Relaxed structures: Fddd TiSi2(010) on I-4 Ni3P(101)

4 cells of TiSi2(010) on 2 of Ni3P(101), with [001] along [010]; the film is strained by +4.0% and +3.0% in the plane and −0.9% along its normal. The learned potential PET-MAD placed the film on the substrate, for up to three pairs of terminations. DFT then relaxed up to 6 Å on each side of the interface, with the rest of the substrate held and the rest of the film rigid, and the same atoms of each slab alone.

The interface (72 Ni, 24 P, 48 Si and 24 Ti atoms), relaxed in r2SCAN+rVV10:
168
Lattice="-5.9117 6.5784 0 -7.3202 -6.5784 0 0 0 35.84" pbc="T T F"
Ni -7.68 -5.872 6.506
Ni -6.976 0.707 6.506
Ni -5.013 -4.254 6.669
Ni -4.308 2.325 6.669
P -9.078 1.166 6.797
P -2.462 1.166 6.797
Ni -11.009 -0.104 6.958
Ni -4.393 -0.104 6.958
P -5.09 -2.131 7.145
P -4.386 4.447 7.145
Ni -7.12 -3.083 7.373
Ni -6.415 3.496 7.373
Ni -9.653 -3.142 7.496
Ni -8.949 3.436 7.496
Ni -8.632 -0.791 7.693
Ni -2.016 -0.791 7.693
P -6.393 -5.176 8.016
P -5.689 1.403 8.016
Ni -6.349 -0.806 8.405
Ni -5.645 5.772 8.405
Ni -8.483 -4.981 8.645
Ni -7.779 1.597 8.645
Ni -10.177 1.109 8.955
Ni -3.561 1.109 8.955
Ni -10.488 -1.469 9.061
Ni -3.872 -1.469 9.061
Ni -5.502 -3.34 9.199
Ni -4.797 3.238 9.199
Ni -7.982 -2.533 9.558
Ni -7.278 4.045 9.558
P -9.913 -3.538 9.688
P -9.208 3.041 9.688
Ni -6.523 -5.497 10.223
Ni -8.348 -0.257 10.179
Ni -1.732 -0.257 10.179
Ni -5.819 1.082 10.223
Ni -5.862 -1.337 10.753
P -10.519 -0.127 10.77
P -3.903 -0.127 10.77
Ni -5.157 5.241 10.753
P -6.588 -3.366 11.131
P -5.883 3.212 11.131
Ni -8.572 -4.393 11.196
Ni -7.868 2.186 11.196
Ni -10.473 2.099 11.321
Ni -3.857 2.099 11.321
Ni -9.986 -2.144 11.442
Ni -3.371 -2.144 11.442
P -7.088 0.149 11.896
P -0.472 0.149 11.896
Ni -7.773 -1.948 12.319
Ni -7.068 4.626 12.313
Ni -9.194 0.303 12.531
Ni -2.559 0.319 12.518
Ni -11.613 -0.159 12.745
Ni -4.989 -0.077 12.715
Ni -5.24 -2.708 12.905
Ni -4.539 3.847 12.9
Ni -6.867 -4.609 12.997
Ni -6.233 2.025 13.058
Ni -9.324 -3.782 13.484
Ni -8.647 2.795 13.475
P -10.555 1.772 13.596
P -3.926 1.802 13.553
Ni -9.82 -1.494 14.085
Ni -3.126 -1.444 14.074
Ni -7.22 -0.104 14.087
Ni -0.671 -0.167 14.167
Ni -7.172 -2.548 14.628
P -5.315 -1.278 14.566
P -4.645 5.156 14.589
Ni -6.688 4.004 14.659
P -7.91 -4.67 14.952
Ni -11.777 0.695 15.109
Ni -5.19 0.945 15.099
P -7.322 2.026 15.098
Ni -4.59 -3.264 15.252
Ni -9.278 1.01 15.3
Ni -2.622 1.023 15.335
Ni -4.055 3.206 15.364
P -8.47 -1.089 15.712
P -1.912 -1.086 15.918
Ni -9.034 -3.245 16.184
Ni -4.077 -0.874 16.401
Ni -6.554 -4.066 16.539
Ni -7.191 0.434 16.532
Ni -5.663 5.228 16.501
Ni -10.453 -1.058 16.66
Ni -8.53 3.436 16.794
P -4.037 1.567 16.98
Ni -6.04 2.554 16.959
P -11.992 0.438 17.346
Ni -7.201 -1.875 17.362
Si -4.937 -2.688 17.504
Ni -10.239 1.69 17.657
Si -5.674 -0.148 18.061
Si -6.941 4.219 18.223
Si -9.212 -2.426 18.27
Ni -2.335 1.898 18.308
Ni -0.582 -0.157 18.467
Ti -8.056 0.685 18.744
Ti -4.404 4.126 18.724
Ti -3.236 -0.826 18.788
Ti -6.933 -4.134 18.891
Si -8.927 3.079 19.176
Si -7.37 -1.682 19.675
Si -12.083 -0.079 19.822
Si -3.99 1.732 19.771
Si -6.342 2.449 19.883
Si -5.06 -2.485 20.098
Si -9.833 -0.832 20.069
Si -1.523 0.841 20.193
Ti -5.664 0.001 20.743
Ti -9.314 -3.29 20.819
Ti -10.444 1.626 20.786
Ti -6.763 4.924 20.807
Si -3.257 -0.852 21.516
Si -8.061 0.824 21.549
Si -4.39 4.107 21.509
Si -6.92 -4.121 21.592
Si -8.627 3.286 22.121
Si -7.493 -1.649 22.189
Si -12.288 0.014 22.229
Si -3.827 1.618 22.2
Ti -9.878 -0.838 22.832
Ti -1.443 0.816 22.841
Ti -6.244 2.479 22.784
Ti -5.089 -2.478 22.854
Si -9.315 -3.297 23.586
Si -5.655 -0.008 23.586
Si -10.441 1.637 23.586
Si -6.781 4.926 23.586
Si -6.922 -4.118 24.188
Si -3.262 -0.829 24.188
Si -8.048 0.815 24.188
Si -4.388 4.105 24.188
Ti -7.487 -1.649 24.92
Ti -12.273 -0.005 24.92
Ti -3.827 1.64 24.92
Ti -8.613 3.284 24.92
Si -5.088 -2.475 25.596
Si -9.874 -0.83 25.596
Si -1.428 0.815 25.596
Si -6.214 2.459 25.596
Si -9.321 -3.316 26.148
Si -5.661 -0.026 26.148
Si -10.447 1.618 26.148
Si -6.786 4.907 26.148
Ti -6.921 -4.108 26.921
Ti -3.261 -0.819 26.921
Ti -8.047 0.826 26.921
Ti -4.387 4.115 26.921
Si -7.466 -1.657 27.731
Si -12.252 -0.012 27.731
Si -3.805 1.632 27.731
Si -8.591 3.277 27.731
Si -5.184 -2.494 28.077
Si -9.97 -0.85 28.077
Si -1.524 0.795 28.077
Si -6.31 2.44 28.077
Ti -9.279 -3.323 28.852
Ti -5.619 -0.034 28.852
Ti -10.405 1.61 28.852
Ti -6.745 4.9 28.852
Si -7.097 -4.936 29.449
Si -3.437 -1.647 29.449
Si -8.223 -0.002 29.449
Si -4.563 3.287 29.449

The strained slab of Fddd TiSi2(010) alone (48 Si and 24 Ti atoms), relaxed in r2SCAN+rVV10:
72
Lattice="-5.9117 6.5784 0 -7.3202 -6.5784 0 0 0 25.6" pbc="T T F"
Si -5.809 -1.319 7.172
Si -10.412 1.475 7.189
Si -2.147 1.971 7.17
Si -6.753 4.764 7.188
Ti -6.823 -4.092 7.768
Ti -3.163 -0.803 7.767
Ti -8.047 0.815 7.782
Ti -4.387 4.105 7.784
Si -12.278 -0.025 8.298
Si -8.618 3.264 8.296
Si -7.655 -1.632 8.564
Si -3.995 1.659 8.563
Si -9.932 -0.778 8.837
Si -6.273 2.511 8.838
Si -4.894 -2.507 9.031
Si -1.235 0.783 9.03
Ti -9.287 -3.313 9.673
Ti -5.627 -0.024 9.673
Ti -10.409 1.643 9.788
Ti -6.749 4.933 9.788
Si -6.896 -4.138 10.479
Si -3.236 -0.849 10.479
Si -8.022 0.812 10.464
Si -4.363 4.101 10.465
Si -12.252 -0.008 11.025
Si -8.592 3.281 11.025
Si -7.467 -1.669 11.058
Si -3.808 1.62 11.058
Ti -5.08 -2.468 11.731
Ti -9.857 -0.82 11.702
Ti -1.42 0.822 11.73
Ti -6.197 2.47 11.702
Si -9.299 -3.294 12.496
Si -5.639 -0.005 12.496
Si -10.425 1.64 12.496
Si -6.765 4.929 12.496
Si -6.906 -4.115 13.098
Si -3.246 -0.826 13.098
Si -8.032 0.819 13.098
Si -4.372 4.108 13.098
Ti -7.471 -1.646 13.83
Ti -12.257 -0.002 13.83
Ti -3.811 1.643 13.83
Ti -8.597 3.288 13.83
Si -5.072 -2.471 14.507
Si -9.858 -0.827 14.507
Si -1.412 0.818 14.507
Si -6.198 2.462 14.507
Si -9.305 -3.312 15.058
Si -5.645 -0.023 15.058
Si -10.43 1.621 15.058
Si -6.77 4.911 15.058
Ti -6.905 -4.105 15.831
Ti -3.245 -0.816 15.831
Ti -8.031 0.829 15.831
Ti -4.37 4.118 15.831
Si -7.449 -1.653 16.642
Si -12.235 -0.009 16.642
Si -3.789 1.636 16.642
Si -8.575 3.28 16.642
Si -5.168 -2.491 16.987
Si -9.954 -0.846 16.987
Si -1.508 0.798 16.987
Si -6.294 2.443 16.987
Ti -9.263 -3.32 17.762
Ti -5.603 -0.031 17.762
Ti -10.389 1.614 17.762
Ti -6.729 4.903 17.762
Si -7.081 -4.933 18.359
Si -3.421 -1.643 18.359
Si -8.207 0.001 18.359
Si -4.547 3.29 18.359

The interface (72 Ni, 24 P, 48 Si and 24 Ti atoms), relaxed in r2SCAN+rVV10:
168
Lattice="-5.9117 6.5784 0 -7.3202 -6.5784 0 0 0 36" pbc="T T F"
Ni -9.293 -4.152 6.598
Ni -8.945 -0.165 6.575
Ni -2.329 -0.165 6.575
Ni -8.588 2.426 6.598
Ni -10.605 -2.043 6.783
Ni -3.989 -2.042 6.783
P -8.455 -2.224 7.024
P -7.751 4.355 7.024
Ni -6.536 -1.267 7.152
Ni -5.831 5.311 7.152
Ni -7.659 -5.598 7.671
Ni -6.954 0.98 7.671
Ni -5.046 -4.202 7.79
Ni -4.342 2.376 7.79
Ni -11.056 -0.056 8.166
Ni -4.441 -0.056 8.166
P -9.123 1.157 8.22
P -2.507 1.157 8.22
Ni -7.194 -3.155 8.601
P -5.161 -2.123 8.561
Ni -6.49 3.423 8.601
P -4.456 4.455 8.561
Ni -9.704 -3.18 8.845
Ni -9 3.398 8.845
Ni -8.583 -0.874 8.924
Ni -1.967 -0.874 8.924
P -6.366 -5.158 9.31
P -5.662 1.421 9.31
Ni -6.345 -0.689 9.752
Ni -5.64 5.889 9.752
Ni -8.468 -5.003 9.985
Ni -7.764 1.575 9.985
Ni -10.187 1.125 10.226
Ni -3.571 1.125 10.226
Ni -10.492 -1.439 10.352
Ni -3.876 -1.439 10.352
Ni -5.509 -3.337 10.458
Ni -4.805 3.242 10.458
Ni -7.95 -2.522 10.883
Ni -7.245 4.056 10.883
P -9.895 -3.509 11.019
P -9.191 3.07 11.019
Ni -8.358 -0.252 11.483
Ni -1.742 -0.252 11.483
Ni -6.51 -5.47 11.562
Ni -5.806 1.108 11.562
Ni -5.86 -1.32 12.046
Ni -5.156 5.258 12.046
P -10.497 -0.108 12.103
P -3.869 -0.117 12.059
P -5.912 3.22 12.409
Ni -8.54 -4.375 12.525
P -6.566 -3.333 12.474
Ni -7.888 2.179 12.516
Ni -3.817 2.105 12.602
Ni -9.988 -2.145 12.725
Ni -10.469 2.096 12.706
Ni -3.423 -2.146 12.767
P -7.043 0.151 13.156
P -0.447 0.162 13.213
Ni -7.112 4.659 13.584
Ni -7.746 -1.975 13.75
Ni -2.52 0.295 13.829
Ni -4.863 -0.111 14.028
Ni -9.119 0.259 13.974
Ni -11.597 -0.082 14.085
Ni -4.712 3.877 14.143
Ni -5.276 -2.613 14.332
Ni -6.206 1.993 14.317
Ni -6.871 -4.529 14.394
Ni -9.219 -4.031 14.825
P -3.956 1.78 14.812
Ni -8.708 2.813 14.75
P -10.645 1.868 14.963
Ni -10.058 -1.901 15.103
Ni -6.857 -0.101 15.321
Ni -3.19 -1.466 15.439
Ni -0.612 -0.092 15.476
Ni -6.566 4.024 15.926
P -11.989 -1.33 15.977
P -8.702 -0.702 16.026
P -5.208 -1.244 16.181
Ni -7.27 -2.415 16.254
P -7.364 1.868 16.26
P -7.886 -4.622 16.513
Ni -2.782 0.908 16.524
Ni -4.328 3.09 16.526
Ni -11.907 0.856 16.606
Ni -9.436 1.3 16.745
Ni -4.994 -3.3 16.751
P -1.799 -1.028 17.082
Ni -5.505 0.749 17.22
Ni -9.361 -3.297 17.409
Ni -10.291 -0.953 17.428
Ni -8.378 3.477 17.474
Si -6.15 2.914 17.953
Si -8.168 -1.631 18.34
Ni -5.899 -1.475 18.36
Si -3.686 1.842 18.361
Si -11.027 0.686 18.722
Ti -6.865 -3.949 18.785
Si -10.018 2.834 18.803
Ti -3.293 -0.667 18.88
Ti -7.984 1.02 18.862
Ti -4.331 4.314 19.013
Si -5.605 0.381 19.631
Si -6.75 5.228 19.564
Si -9.301 -3.235 19.741
Si -9.832 -0.719 20.229
Si -1.389 0.995 20.204
Si -5.079 -2.299 20.344
Si -6.149 2.695 20.316
Ti -8.53 3.535 20.811
Ti -7.445 -1.449 20.872
Ti -12.282 0.135 20.934
Ti -3.778 1.81 20.944
Si -6.841 -3.949 21.578
Si -3.24 -0.643 21.642
Si -8.068 1.044 21.578
Si -4.356 4.288 21.701
Si -5.635 0.182 22.237
Si -10.42 1.829 22.235
Si -6.75 5.102 22.223
Si -9.247 -3.093 22.28
Ti -5.055 -2.282 22.94
Ti -9.841 -0.62 22.928
Ti -1.392 0.999 22.932
Ti -6.183 2.647 22.975
Si -7.447 -1.466 23.679
Si -12.233 0.178 23.679
Si -3.787 1.823 23.679
Si -8.573 3.467 23.679
Si -6.885 -3.934 24.281
Si -3.225 -0.644 24.281
Si -8.011 1 24.281
Si -4.351 4.29 24.281
Ti -9.28 -3.109 25.013
Ti -5.62 0.18 25.013
Ti -10.406 1.825 25.013
Ti -6.746 5.114 25.013
Si -5.055 -2.293 25.689
Si -9.841 -0.648 25.689
Si -1.395 0.997 25.689
Si -6.181 2.641 25.689
Si -7.428 -1.463 26.241
Si -12.214 0.182 26.241
Si -3.768 1.826 26.241
Si -8.554 3.471 26.241
Ti -6.896 -3.934 27.014
Ti -3.236 -0.645 27.014
Ti -8.021 1 27.014
Ti -4.361 4.289 27.014
Si -9.275 -3.131 27.824
Si -5.615 0.158 27.824
Si -10.401 1.803 27.824
Si -6.741 5.092 27.824
Si -5.025 -2.2 28.17
Si -9.811 -0.555 28.17
Si -1.365 1.089 28.17
Si -6.151 2.734 28.17
Ti -7.425 -1.505 28.945
Ti -12.211 0.14 28.945
Ti -3.765 1.784 28.945
Ti -8.551 3.429 28.945
Si -6.054 -3.846 29.542
Si -10.84 -2.202 29.542
Si -2.394 -0.557 29.542
Si -7.18 1.088 29.542

The interface (72 Ni, 24 P, 48 Si and 24 Ti atoms), relaxed in r2SCAN+rVV10:
168
Lattice="-5.9117 6.5784 0 -7.3202 -6.5784 0 0 0 38.4" pbc="T T F"
P -6.282 -5.289 7.591
P -5.578 1.289 7.591
Ni -6.357 -0.648 8.085
Ni -5.652 5.931 8.085
Ni -8.326 -4.937 8.253
Ni -7.621 1.641 8.253
Ni -10.573 -1.449 8.536
Ni -3.957 -1.45 8.536
Ni -10.166 1.119 8.469
Ni -3.55 1.119 8.469
Ni -5.605 -3.371 8.602
Ni -4.901 3.208 8.602
P -9.913 -3.495 8.939
P -9.209 3.083 8.939
Ni -7.941 -2.513 9.087
Ni -7.237 4.065 9.087
Ni -8.343 -0.24 9.627
Ni -1.727 -0.24 9.627
Ni -6.48 -5.513 9.871
Ni -5.775 1.066 9.871
P -10.472 -0.138 10.242
P -3.856 -0.138 10.242
Ni -5.842 -1.389 10.251
Ni -5.138 5.189 10.251
P -6.59 -3.386 10.591
P -5.886 3.192 10.591
Ni -8.611 -4.387 10.651
Ni -7.907 2.192 10.651
Ni -10.417 2.155 10.795
Ni -3.801 2.155 10.795
Ni -9.969 -2.171 10.873
Ni -3.353 -2.172 10.873
P -7.096 0.122 11.387
P -0.481 0.121 11.387
Ni -7.775 -1.964 11.78
Ni -7.071 4.615 11.78
Ni -9.179 0.323 11.988
Ni -2.563 0.323 11.988
Ni -11.599 -0.134 12.229
Ni -4.983 -0.134 12.229
Ni -5.259 -2.71 12.373
Ni -4.555 3.868 12.373
Ni -6.915 -4.606 12.478
Ni -6.21 1.972 12.478
Ni -9.357 -3.785 12.904
Ni -8.652 2.793 12.904
P -10.593 1.798 13.024
P -3.977 1.798 13.024
Ni -9.725 -1.505 13.522
Ni -3.181 -1.515 13.476
Ni -7.216 -0.181 13.61
Ni -0.583 -0.173 13.62
Ni -7.28 -2.618 14.094
P -11.894 -1.386 14.077
P -5.329 -1.374 14.105
Ni -6.556 3.962 14.05
P -8.006 -4.607 14.483
Ni -9.254 0.904 14.509
Ni -2.66 0.928 14.531
P -7.269 1.944 14.47
Ni -5.229 0.849 14.618
Ni -11.871 0.88 14.634
Ni -4.818 -3.38 14.779
Ni -4.025 3.175 14.781
P -1.898 -1.13 15.193
P -8.452 -1.164 15.319
Ni -8.485 3.372 15.601
Ni -9.125 -3.222 15.779
Ni -10.579 -0.999 15.828
Ni -3.986 -0.934 15.831
Ni -5.717 5.196 16.035
Ni -6.362 -1.464 16.116
Ni -5.898 2.524 16.238
Ni -7.554 0.676 16.343
Ni -6.621 -3.954 16.418
Ni -1.019 0.755 16.358
Ni -10.142 1.572 16.638
P -12.075 0.493 16.806
Ni -3.519 1.469 16.78
P -5.439 0.397 17.012
Ni -2.112 -1.359 17.444
Ni -3.962 3.766 17.371
Ni -4.492 -2.599 17.477
Ni -8.625 -1.313 17.611
Ni -7.889 2.719 17.864
P -6.103 3.955 17.853
Ni -8.597 -3.71 18.113
Ni -10.779 -0.381 18.246
P -8.743 0.765 18.199
P -2.063 0.71 18.323
P -6.249 -3.589 18.554
Ni -4.109 -0.297 18.573
Ni -6.017 6.091 18.575
Ni -10.131 2.2 18.994
Ni -6.717 0.134 19.055
Si -10.207 -2.394 19.247
Ni -3.49 2.027 19.398
Si -8.643 4.097 19.414
Si -7.519 -1.978 19.55
Si -11.838 0.808 19.826
Ti -5.871 3.331 20.176
Ti -8.265 -4.916 20.339
Ti -4.968 -1.88 20.263
Ti -9.416 -0.151 20.405
Si -5.116 0.811 20.637
Si -6.416 5.745 20.906
Si -10.019 2.325 21.207
Si -8.973 -2.578 21.381
Si -2.886 -0.028 21.397
Si -11.427 -1.7 21.539
Si -7.584 1.601 21.459
Si -6.507 -3.417 21.696
Ti -7.102 -0.88 22.142
Ti -8.242 4.065 22.136
Ti -3.446 2.395 22.22
Ti -11.887 0.727 22.359
Si -8.392 -5.023 23.05
Si -4.721 -1.683 22.983
Si -5.861 3.205 22.967
Si -9.472 -0.07 23.07
Si -5.283 0.769 23.499
Si -6.427 5.668 23.575
Si -10.053 2.43 23.671
Si -8.947 -2.549 23.761
Ti -11.345 -1.701 24.299
Ti -2.908 -0.057 24.266
Ti -7.648 1.576 24.292
Ti -6.542 -3.357 24.35
Si -7.103 -0.887 25.048
Si -11.889 0.758 25.048
Si -3.443 2.402 25.048
Si -8.228 4.047 25.048
Si -8.37 -4.997 25.65
Si -4.709 -1.708 25.65
Si -9.495 -0.064 25.65
Si -5.835 3.226 25.65
Ti -8.934 -2.529 26.381
Ti -5.274 0.761 26.381
Ti -10.06 2.405 26.381
Ti -6.4 5.694 26.381
Si -6.536 -3.354 27.058
Si -11.322 -1.709 27.058
Si -2.876 -0.064 27.058
Si -7.662 1.58 27.058
Si -7.108 -0.906 27.609
Si -11.894 0.739 27.609
Si -3.448 2.384 27.609
Si -8.234 4.028 27.609
Ti -8.368 -4.987 28.382
Ti -4.708 -1.698 28.382
Ti -9.494 -0.053 28.382
Ti -5.834 3.236 28.382
Si -8.913 -2.536 29.193
Si -5.253 0.753 29.193
Si -10.039 2.398 29.193
Si -6.379 5.687 29.193
Si -6.631 -3.373 29.538
Si -11.417 -1.729 29.538
Si -2.971 -0.084 29.538
Si -7.757 1.56 29.538
Ti -7.067 -0.913 30.313
Ti -11.852 0.731 30.313
Ti -3.406 2.376 30.313
Ti -8.192 4.021 30.313
Si -4.885 -2.526 30.91
Si -9.671 -0.881 30.91
Si -1.225 0.763 30.91
Si -6.01 2.408 30.91
